Relaxed crystal structures

ScIn2Te4 (R-3m), relaxed in r2SCAN+rVV10:
{"group": "R-3m", "cell": {"a": 4.321, "c": 44.056}, "sites": [["Sc", "3a", 0, 0, 0], ["In", "6c", 0, 0, 0.2336], ["Te", "6c", 0, 0, 0.1308], ["Te", "6c", 0, 0, 0.298]]}

YIn2Se4 (R-3m), relaxed in r2SCAN+rVV10:
{"group": "R-3m", "cell": {"a": 4.17, "c": 40.671}, "sites": [["Y", "3a", 0, 0, 0], ["In", "6c", 0, 0, 0.2299], ["Se", "6c", 0, 0, 0.131], ["Se", "6c", 0, 0, 0.2953]]}

ScIn2S4 (R-3m), relaxed in r2SCAN+rVV10:
{"group": "R-3m", "cell": {"a": 3.874, "c": 38.82}, "sites": [["Sc", "3a", 0, 0, 0], ["In", "6c", 0, 0, 0.234], ["S", "6c", 0, 0, 0.1284], ["S", "6c", 0, 0, 0.298]]}

YIn2S4 (R-3m), relaxed in r2SCAN+rVV10:
{"group": "R-3m", "cell": {"a": 4.082, "c": 38}, "sites": [["Y", "3a", 0, 0, 0], ["In", "6c", 0, 0, 0.2289], ["S", "6c", 0, 0, 0.1279], ["S", "6c", 0, 0, 0.2955]]}

YIn2Te4 (R-3m), relaxed in r2SCAN:
{"group": "R-3m", "cell": {"a": 4.463, "c": 44.823}, "sites": [["Y", "3a", 0, 0, 0], ["In", "6c", 0, 0, 0.2314], ["Te", "6c", 0, 0, 0.1306], ["Te", "6c", 0, 0, 0.2957]]}
